Relaxed structures from a DFT study of Si on Ga's site at the threading edge (a-type) dislocation in GaN (P63mc)

They can include metastable forms and reference structures, such as a clean host or a free molecule. Learned potentials proposed many of the starting structures, and made any amorphous part.

The defect in the dipole's cell (Ga339N340Si, charge +1), relaxed in r2SCAN:
680
Lattice="27.1075 0 -0.0001 1.6682 27.6389 -0.0003 0 0 10.3674" pbc="T T T"
Ga 19.479 0.193 0.001
Ga 22.835 0.228 0
Ga 16.116 0.288 0.001
Ga 26.232 0.375 0
Ga 12.713 0.486 0.001
Ga 2.535 0.551 0
Ga 5.938 0.694 0
Ga 9.31 0.67 0
Ga 21.162 13.902 -0.001
Ga 24.197 13.997 0.002
Ga 19.659 16.672 0.007
Ga 25.592 16.988 0.008
Ga 1.473 17.222 0
Ga 13.753 17.238 -0.001
Ga 18.452 19.757 0.014
Ga 26.876 19.933 0.008
Ga 15.44 19.966 0.003
Ga 2.875 20.083 0
Ga 12.341 20.105 0
Ga 24.719 22.524 0.012
Ga 17.549 22.574 0.013
Ga 28.113 22.717 0.002
Ga 14.184 22.769 0.002
Ga 4.326 22.85 -0.001
Ga 7.612 22.908 -0.001
Ga 10.888 22.881 0
Ga 19.428 25.137 0.009
Ga 22.841 25.103 0.008
Ga 26.274 25.275 0.003
Ga 16.002 25.351 0.005
Ga 2.572 25.455 0.001
Ga 12.617 25.536 0.001
Ga 5.942 25.588 0
Ga 9.277 25.62 0
Ga 21.183 19.199 0.059
Ga 21.093 22.33 0.058
N 18.028 8.432 1.945
N 21.16 8.385 1.945
N 24.297 8.433 1.945
N 14.933 8.566 1.944
N 27.402 8.573 1.943
N 3.319 8.794 1.933
N 11.916 8.78 1.935
N 6.136 9.192 1.884
N 9.098 9.177 1.886
N 19.63 11.183 1.937
N 22.696 11.179 1.937
N 16.59 11.311 1.938
N 25.74 11.307 1.938
N 1.627 11.533 1.936
N 13.601 11.534 1.936
N 4.562 11.827 1.919
N 10.67 11.82 1.921
N 7.62 11.942 1.915
N 21.165 13.931 1.929
N 18.149 14.039 1.931
N 24.181 14.027 1.934
N 15.181 14.293 1.937
N 27.153 14.278 1.938
N 3.023 14.522 1.933
N 12.205 14.526 1.933
N 6.074 14.66 1.93
N 9.161 14.66 1.93
N 19.682 16.721 1.924
N 22.654 16.708 1.881
N 16.759 17.046 1.937
N 25.575 17.016 1.945
N 1.46 17.242 1.94
N 13.764 17.259 1.94
N 4.516 17.384 1.939
N 7.616 17.434 1.938
N 10.713 17.392 1.939
N 21.187 19.457 1.85
N 23.903 19.741 1.895
N 18.428 19.786 1.942
N 26.892 19.945 1.945
N 15.428 19.979 1.944
N 2.881 20.085 1.945
N 12.337 20.109 1.946
N 6.031 20.166 1.946
N 9.194 20.175 1.946
N 19.48 0.168 1.968
N 22.831 0.198 1.967
N 16.123 0.257 1.969
N 26.227 0.338 1.964
N 2.531 0.515 1.964
N 12.72 0.452 1.968
N 9.313 0.645 1.971
N 5.937 0.669 1.97
N 17.84 2.918 1.961
N 21.152 2.888 1.96
N 24.479 2.945 1.96
N 14.499 3.035 1.963
N 0.744 3.08 1.961
N 11.095 3.236 1.968
N 4.163 3.269 1.966
N 7.631 3.445 1.981
N 19.528 5.627 1.955
N 22.786 5.632 1.954
N 16.266 5.7 1.957
N 26.065 5.715 1.955
N 2.282 5.874 1.959
N 12.963 5.85 1.961
N 5.7 6.146 1.97
N 9.558 6.123 1.972
N 21.125 22.307 2.013
N 17.557 22.546 1.975
N 24.714 22.492 1.974
N 14.185 22.75 1.962
N 28.113 22.693 1.96
N 4.325 22.83 1.957
N 7.611 22.892 1.956
N 10.888 22.866 1.958
N 19.438 25.107 1.979
N 22.838 25.076 1.978
N 26.268 25.238 1.967
N 16.01 25.317 1.97
N 2.567 25.42 1.962
N 12.622 25.51 1.966
N 5.939 25.561 1.963
N 9.278 25.597 1.964
Ga 22.617 18.499 2.543
Ga 19.489 2.022 2.591
Ga 22.824 2.049 2.591
Ga 16.147 2.111 2.592
Ga 26.194 2.179 2.591
Ga 12.758 2.3 2.594
Ga 2.491 2.356 2.594
Ga 5.923 2.53 2.597
Ga 9.332 2.508 2.597
Ga 21.157 4.732 2.589
Ga 17.879 4.762 2.589
Ga 24.443 4.786 2.589
Ga 0.658 4.916 2.589
Ga 14.578 4.878 2.589
Ga 4.052 5.107 2.593
Ga 11.202 5.078 2.594
Ga 7.64 5.312 2.633
Ga 16.432 7.539 2.591
Ga 19.578 7.466 2.59
Ga 22.743 7.471 2.59
Ga 25.898 7.551 2.59
Ga 1.901 7.696 2.59
Ga 13.333 7.678 2.591
Ga 4.914 7.907 2.589
Ga 10.321 7.891 2.591
Ga 21.161 10.215 2.59
Ga 18.071 10.264 2.59
Ga 24.256 10.264 2.59
Ga 15.023 10.406 2.589
Ga 27.311 10.409 2.589
Ga 3.2 10.633 2.584
Ga 12.033 10.624 2.585
Ga 6.117 10.981 2.583
Ga 9.117 10.971 2.583
Ga 19.626 13.001 2.588
Ga 22.697 12.994 2.588
Ga 16.591 13.142 2.587
Ga 25.74 13.133 2.589
Ga 1.615 13.373 2.585
Ga 13.617 13.378 2.585
Ga 4.585 13.637 2.586
Ga 10.648 13.633 2.586
Ga 7.618 13.741 2.586
Ga 21.167 15.731 2.58
Ga 24.195 15.838 2.582
Ga 18.127 15.854 2.583
Ga 15.189 16.136 2.586
Ga 27.15 16.115 2.588
Ga 3.03 16.347 2.588
Ga 12.2 16.354 2.588
Ga 6.08 16.477 2.588
Ga 9.154 16.479 2.588
Ga 19.726 18.535 2.55
Ga 16.854 18.889 2.592
Ga 25.468 18.858 2.584
Ga 1.379 19.074 2.591
Ga 13.839 19.094 2.59
Ga 4.479 19.212 2.588
Ga 10.747 19.221 2.589
Ga 7.615 19.262 2.588
Ga 23.067 21.45 2.571
Ga 19.195 21.513 2.584
Ga 26.496 21.747 2.583
Ga 15.792 21.786 2.585
Ga 2.71 21.908 2.586
Ga 12.497 21.936 2.587
Ga 5.985 21.996 2.587
Ga 9.24 22.006 2.588
Ga 21.133 24.184 2.595
Ga 24.598 24.33 2.592
Ga 17.669 24.384 2.593
Ga 28.02 24.522 2.59
Ga 14.267 24.586 2.592
Ga 4.285 24.665 2.59
Ga 7.614 24.73 2.59
Ga 10.928 24.704 2.591
Ga 22.826 26.944 2.592
Ga 19.454 26.976 2.593
Ga 26.228 27.082 2.592
Ga 16.049 27.165 2.593
Ga 2.531 27.257 2.592
Ga 5.929 27.406 2.592
Ga 9.287 27.446 2.593
Ga 12.648 27.358 2.593
Ga 7.613 8.457 2.714
N 21.158 4.746 4.547
N 17.883 4.776 4.548
N 24.441 4.804 4.546
N 0.651 4.938 4.548
N 16.442 7.535 4.536
N 19.581 7.468 4.537
N 22.741 7.474 4.537
N 25.889 7.551 4.535
N 1.88 7.687 4.529
N 13.353 7.665 4.531
N 4.876 7.882 4.518
N 10.357 7.863 4.521
N 7.611 8.16 4.506
N 21.162 10.211 4.532
N 18.069 10.256 4.532
N 24.259 10.257 4.531
N 15.017 10.387 4.53
N 27.316 10.395 4.53
N 3.207 10.615 4.524
N 12.025 10.603 4.526
N 6.131 10.939 4.501
N 9.102 10.927 4.502
N 19.623 12.992 4.526
N 22.704 12.986 4.525
N 16.578 13.122 4.526
N 25.751 13.119 4.528
N 1.627 13.354 4.528
N 13.602 13.356 4.528
N 4.598 13.615 4.519
N 10.633 13.609 4.52
N 7.617 13.721 4.515
N 21.173 15.718 4.52
N 18.113 15.831 4.514
N 24.205 15.822 4.523
N 15.182 16.115 4.53
N 27.154 16.098 4.529
N 3.037 16.331 4.529
N 12.191 16.336 4.53
N 6.082 16.465 4.527
N 9.15 16.466 4.527
N 19.691 18.487 4.477
N 22.636 18.452 4.456
N 25.453 18.84 4.533
N 16.866 18.868 4.535
N 1.368 19.062 4.54
N 13.847 19.08 4.538
N 4.475 19.207 4.538
N 10.749 19.214 4.538
N 7.614 19.258 4.537
N 5.983 22.006 4.547
N 9.242 22.015 4.547
N 19.489 2.039 4.556
N 16.147 2.132 4.557
N 22.825 2.07 4.554
N 26.193 2.208 4.553
N 12.757 2.329 4.559
N 2.49 2.388 4.557
N 9.33 2.531 4.568
N 5.924 2.554 4.567
N 14.585 4.895 4.55
N 4.045 5.134 4.557
N 11.207 5.102 4.559
N 7.636 5.324 4.592
N 19.21 21.525 4.572
N 23.073 21.456 4.574
N 15.807 21.794 4.558
N 26.483 21.756 4.556
N 2.701 21.919 4.55
N 12.506 21.944 4.551
N 21.132 24.186 4.579
N 17.67 24.408 4.564
N 24.596 24.352 4.564
N 28.017 24.549 4.555
N 14.269 24.608 4.558
N 4.284 24.689 4.553
N 7.615 24.749 4.553
N 10.929 24.723 4.554
N 19.454 26.992 4.564
N 22.826 26.959 4.564
N 26.229 27.111 4.557
N 16.047 27.193 4.56
N 2.532 27.29 4.556
N 5.931 27.434 4.558
N 12.645 27.384 4.56
N 9.287 27.469 4.559
Ga 19.479 0.193 5.185
Ga 22.835 0.228 5.184
Ga 16.116 0.288 5.185
Ga 26.232 0.375 5.184
Ga 12.714 0.486 5.185
Ga 2.535 0.551 5.184
Ga 5.938 0.694 5.184
Ga 9.31 0.67 5.184
Ga 17.839 2.939 5.181
Ga 21.153 2.909 5.181
Ga 24.481 2.971 5.18
Ga 0.745 3.112 5.18
Ga 14.496 3.062 5.181
Ga 4.165 3.304 5.18
Ga 11.092 3.269 5.18
Ga 7.63 3.457 5.182
Ga 19.53 5.635 5.178
Ga 22.785 5.642 5.178
Ga 16.27 5.708 5.177
Ga 26.061 5.726 5.175
Ga 2.276 5.886 5.17
Ga 12.968 5.859 5.172
Ga 9.555 6.148 5.168
Ga 5.702 6.174 5.168
Ga 18.028 8.422 5.18
Ga 21.16 8.379 5.18
Ga 24.297 8.424 5.179
Ga 14.935 8.549 5.18
Ga 27.4 8.558 5.179
Ga 3.311 8.771 5.177
Ga 11.923 8.756 5.178
Ga 6.167 9.135 5.155
Ga 9.065 9.119 5.156
Ga 19.625 11.166 5.181
Ga 22.7 11.162 5.181
Ga 16.578 11.29 5.18
Ga 25.751 11.287 5.181
Ga 1.64 11.508 5.177
Ga 13.589 11.508 5.177
Ga 4.584 11.798 5.172
Ga 10.649 11.79 5.172
Ga 7.619 11.916 5.17
Ga 21.165 13.906 5.179
Ga 18.13 14.011 5.18
Ga 24.195 14.001 5.179
Ga 15.161 14.266 5.178
Ga 27.174 14.252 5.179
Ga 3.043 14.499 5.179
Ga 12.186 14.501 5.178
Ga 6.082 14.643 5.177
Ga 9.153 14.643 5.177
Ga 19.66 16.679 5.169
Ga 22.667 16.683 5.183
Ga 16.743 17.02 5.181
Ga 25.593 16.993 5.175
Ga 1.473 17.222 5.184
Ga 13.753 17.238 5.182
Ga 4.524 17.372 5.182
Ga 7.616 17.426 5.181
Ga 10.706 17.379 5.182
Ga 23.866 19.712 5.178
Ga 18.45 19.762 5.179
Ga 26.878 19.938 5.183
Ga 15.439 19.967 5.186
Ga 2.877 20.084 5.184
Ga 12.341 20.105 5.184
Ga 6.031 20.168 5.183
Ga 9.195 20.175 5.183
Ga 21.098 22.331 5.224
Ga 24.718 22.518 5.182
Ga 17.551 22.575 5.192
Ga 28.113 22.718 5.184
Ga 14.185 22.769 5.185
Ga 4.326 22.85 5.183
Ga 7.612 22.908 5.182
Ga 10.889 22.881 5.183
Ga 19.428 25.137 5.192
Ga 22.842 25.104 5.192
Ga 26.274 25.275 5.187
Ga 16.002 25.351 5.188
Ga 2.572 25.455 5.185
Ga 12.617 25.536 5.185
Ga 5.942 25.588 5.183
Ga 9.277 25.62 5.184
Ga 21.173 19.192 5.297
N 26.224 0.334 7.148
N 2.53 0.514 7.148
N 17.841 2.917 7.145
N 21.152 2.887 7.144
N 24.478 2.943 7.144
N 14.5 3.034 7.147
N 0.743 3.079 7.145
N 19.529 5.627 7.138
N 22.785 5.633 7.138
N 16.267 5.7 7.14
N 26.064 5.715 7.139
N 12.963 5.85 7.145
N 2.281 5.874 7.143
N 18.03 8.434 7.129
N 21.16 8.387 7.129
N 24.296 8.435 7.128
N 14.933 8.566 7.127
N 27.401 8.575 7.127
N 3.318 8.794 7.117
N 11.916 8.78 7.119
N 6.136 9.192 7.068
N 9.098 9.177 7.07
N 19.635 11.191 7.121
N 22.695 11.186 7.121
N 16.59 11.311 7.121
N 25.736 11.315 7.122
N 1.627 11.532 7.119
N 13.602 11.534 7.12
N 4.562 11.827 7.103
N 10.671 11.82 7.104
N 7.619 11.943 7.098
N 18.149 14.035 7.113
N 21.177 13.956 7.11
N 24.168 14.052 7.114
N 15.183 14.294 7.121
N 27.153 14.275 7.121
N 3.022 14.522 7.117
N 12.206 14.526 7.117
N 6.073 14.66 7.114
N 9.161 14.661 7.114
N 19.675 16.708 7.088
N 22.666 16.848 7.148
N 16.763 17.048 7.123
N 25.586 17.003 7.114
N 1.459 17.242 7.124
N 13.766 17.259 7.123
N 4.516 17.384 7.122
N 7.616 17.434 7.122
N 10.714 17.392 7.123
N 21.241 19.308 7.128
N 18.461 19.78 7.114
N 26.865 19.937 7.125
N 15.436 19.979 7.127
N 2.873 20.084 7.129
N 12.34 20.109 7.13
N 6.029 20.165 7.13
N 9.194 20.174 7.13
N 14.184 22.75 7.145
N 28.108 22.686 7.144
N 4.323 22.829 7.14
N 7.61 22.892 7.14
N 10.888 22.865 7.141
N 2.565 25.418 7.146
N 12.622 25.51 7.149
N 5.938 25.56 7.146
N 9.278 25.596 7.148
N 19.481 0.163 7.152
N 22.829 0.193 7.151
N 16.125 0.254 7.153
N 12.721 0.451 7.152
N 9.313 0.645 7.155
N 5.937 0.668 7.154
N 11.095 3.235 7.152
N 4.163 3.268 7.15
N 7.631 3.444 7.165
N 5.699 6.146 7.154
N 9.558 6.123 7.156
N 23.819 19.613 7.157
N 21.129 22.272 7.186
N 17.555 22.543 7.157
N 24.7 22.456 7.151
N 19.44 25.097 7.163
N 22.836 25.063 7.163
N 26.262 25.227 7.151
N 16.01 25.315 7.153
Si 22.599 18.517 7.726
Ga 19.489 2.02 7.775
Ga 22.824 2.046 7.774
Ga 16.148 2.109 7.775
Ga 26.192 2.176 7.775
Ga 12.759 2.3 7.778
Ga 2.49 2.355 7.777
Ga 5.923 2.53 7.781
Ga 9.332 2.508 7.781
Ga 21.157 4.731 7.773
Ga 17.879 4.762 7.773
Ga 24.443 4.785 7.772
Ga 0.657 4.915 7.773
Ga 14.579 4.878 7.773
Ga 4.052 5.107 7.777
Ga 11.202 5.078 7.778
Ga 7.639 5.311 7.817
Ga 16.433 7.54 7.774
Ga 19.579 7.467 7.774
Ga 22.743 7.471 7.774
Ga 25.898 7.552 7.774
Ga 1.9 7.697 7.774
Ga 13.333 7.678 7.775
Ga 4.913 7.907 7.773
Ga 10.322 7.891 7.774
Ga 21.162 10.217 7.774
Ga 18.074 10.268 7.773
Ga 24.254 10.267 7.774
Ga 15.023 10.405 7.773
Ga 27.308 10.413 7.772
Ga 3.2 10.632 7.768
Ga 12.034 10.624 7.768
Ga 6.117 10.981 7.766
Ga 9.117 10.971 7.767
Ga 19.634 13.011 7.77
Ga 22.698 13.001 7.775
Ga 16.591 13.139 7.771
Ga 25.732 13.143 7.771
Ga 1.614 13.37 7.769
Ga 13.618 13.378 7.768
Ga 4.584 13.637 7.77
Ga 10.649 13.633 7.77
Ga 7.618 13.741 7.769
Ga 21.162 15.75 7.768
Ga 18.125 15.845 7.767
Ga 24.208 15.854 7.775
Ga 15.19 16.138 7.77
Ga 27.156 16.109 7.772
Ga 3.031 16.348 7.772
Ga 12.201 16.354 7.772
Ga 6.08 16.478 7.772
Ga 9.155 16.479 7.772
Ga 19.69 18.493 7.766
Ga 25.479 18.82 7.783
Ga 16.862 18.893 7.773
Ga 1.37 19.074 7.773
Ga 13.843 19.094 7.774
Ga 4.475 19.212 7.772
Ga 10.748 19.221 7.772
Ga 7.614 19.262 7.772
Ga 19.174 21.516 7.779
Ga 23.049 21.473 7.774
Ga 26.496 21.739 7.774
Ga 15.788 21.788 7.771
Ga 2.708 21.908 7.771
Ga 12.497 21.936 7.771
Ga 5.984 21.995 7.771
Ga 9.239 22.006 7.772
Ga 21.131 24.168 7.777
Ga 24.595 24.312 7.773
Ga 17.667 24.383 7.778
Ga 28.018 24.517 7.774
Ga 14.267 24.586 7.776
Ga 4.284 24.664 7.774
Ga 7.614 24.729 7.774
Ga 10.927 24.704 7.774
Ga 22.826 26.937 7.776
Ga 19.456 26.971 7.777
Ga 26.225 27.075 7.775
Ga 16.049 27.164 7.777
Ga 2.53 27.255 7.776
Ga 5.929 27.406 7.775
Ga 9.287 27.446 7.776
Ga 12.648 27.358 7.777
Ga 7.613 8.457 7.897
N 22.632 18.448 9.487
N 19.489 2.039 9.739
N 16.147 2.132 9.74
N 22.825 2.07 9.737
N 26.193 2.208 9.736
N 12.757 2.328 9.743
N 2.49 2.388 9.741
N 21.158 4.745 9.731
N 17.883 4.775 9.732
N 24.441 4.803 9.73
N 0.651 4.938 9.731
N 14.585 4.895 9.734
N 4.045 5.133 9.741
N 11.207 5.102 9.742
N 16.442 7.535 9.719
N 19.581 7.468 9.721
N 22.741 7.474 9.721
N 25.889 7.551 9.718
N 1.88 7.687 9.713
N 13.353 7.665 9.715
N 4.877 7.882 9.702
N 10.356 7.863 9.704
N 7.611 8.16 9.69
N 21.162 10.21 9.715
N 18.068 10.255 9.714
N 24.259 10.257 9.715
N 15.017 10.387 9.714
N 27.316 10.395 9.713
N 3.207 10.615 9.708
N 12.025 10.603 9.71
N 6.131 10.939 9.684
N 9.102 10.927 9.686
N 19.623 12.991 9.707
N 22.704 12.987 9.71
N 16.577 13.121 9.709
N 25.751 13.118 9.709
N 1.627 13.353 9.712
N 13.602 13.356 9.712
N 4.598 13.615 9.703
N 10.633 13.61 9.704
N 7.617 13.721 9.699
N 21.158 15.709 9.689
N 18.113 15.828 9.7
N 24.217 15.815 9.698
N 15.182 16.115 9.713
N 27.153 16.097 9.715
N 3.037 16.331 9.713
N 12.191 16.336 9.713
N 6.082 16.465 9.711
N 9.15 16.466 9.711
N 19.676 18.466 9.669
N 25.454 18.826 9.717
N 16.868 18.871 9.714
N 1.365 19.062 9.72
N 13.847 19.08 9.722
N 4.473 19.207 9.721
N 10.749 19.214 9.721
N 7.614 19.258 9.72
N 23.062 21.469 9.747
N 15.805 21.794 9.742
N 26.48 21.751 9.743
N 2.7 21.919 9.734
N 12.505 21.944 9.735
N 5.982 22.006 9.731
N 9.242 22.015 9.731
N 17.669 24.407 9.748
N 24.596 24.35 9.742
N 28.016 24.547 9.738
N 14.269 24.608 9.742
N 4.284 24.688 9.737
N 7.615 24.749 9.737
N 10.929 24.723 9.738
N 19.454 26.992 9.747
N 22.826 26.958 9.746
N 26.229 27.11 9.74
N 16.047 27.193 9.744
N 2.532 27.29 9.739
N 5.931 27.434 9.742
N 12.645 27.384 9.744
N 9.287 27.469 9.743
N 9.329 2.531 9.752
N 5.924 2.554 9.751
N 7.636 5.324 9.775
N 19.205 21.522 9.759
N 21.129 24.181 9.759
Ga 6.167 9.135 10.339
Ga 9.065 9.119 10.34
Ga 22.664 16.66 10.332
Ga 23.869 19.727 10.334
Ga 17.839 2.939 10.365
Ga 21.153 2.909 10.365
Ga 24.481 2.97 10.364
Ga 0.745 3.112 10.363
Ga 14.496 3.062 10.364
Ga 4.165 3.304 10.364
Ga 11.092 3.269 10.364
Ga 7.63 3.457 10.366
Ga 19.53 5.635 10.362
Ga 22.785 5.642 10.361
Ga 16.27 5.707 10.36
Ga 26.061 5.726 10.359
Ga 2.276 5.886 10.354
Ga 12.968 5.859 10.355
Ga 9.555 6.148 10.352
Ga 5.702 6.174 10.351
Ga 18.028 8.422 10.363
Ga 21.16 8.378 10.363
Ga 24.297 8.424 10.363
Ga 14.935 8.549 10.364
Ga 27.4 8.557 10.362
Ga 3.311 8.771 10.361
Ga 11.923 8.756 10.362
Ga 19.625 11.165 10.364
Ga 22.7 11.161 10.366
Ga 16.577 11.289 10.364
Ga 25.752 11.286 10.364
Ga 1.64 11.508 10.361
Ga 13.589 11.508 10.36
Ga 4.584 11.798 10.356
Ga 10.649 11.79 10.356
Ga 7.62 11.916 10.354
Ga 18.13 14.009 10.365
Ga 15.161 14.266 10.361
Ga 27.173 14.25 10.363
Ga 3.043 14.499 10.362
Ga 12.186 14.501 10.362
Ga 6.082 14.643 10.361
Ga 9.153 14.643 10.361
Ga 16.743 17.022 10.363
Ga 4.524 17.372 10.366
Ga 7.616 17.426 10.364
Ga 10.706 17.379 10.365
Ga 6.03 20.168 10.366
Ga 9.195 20.175 10.366
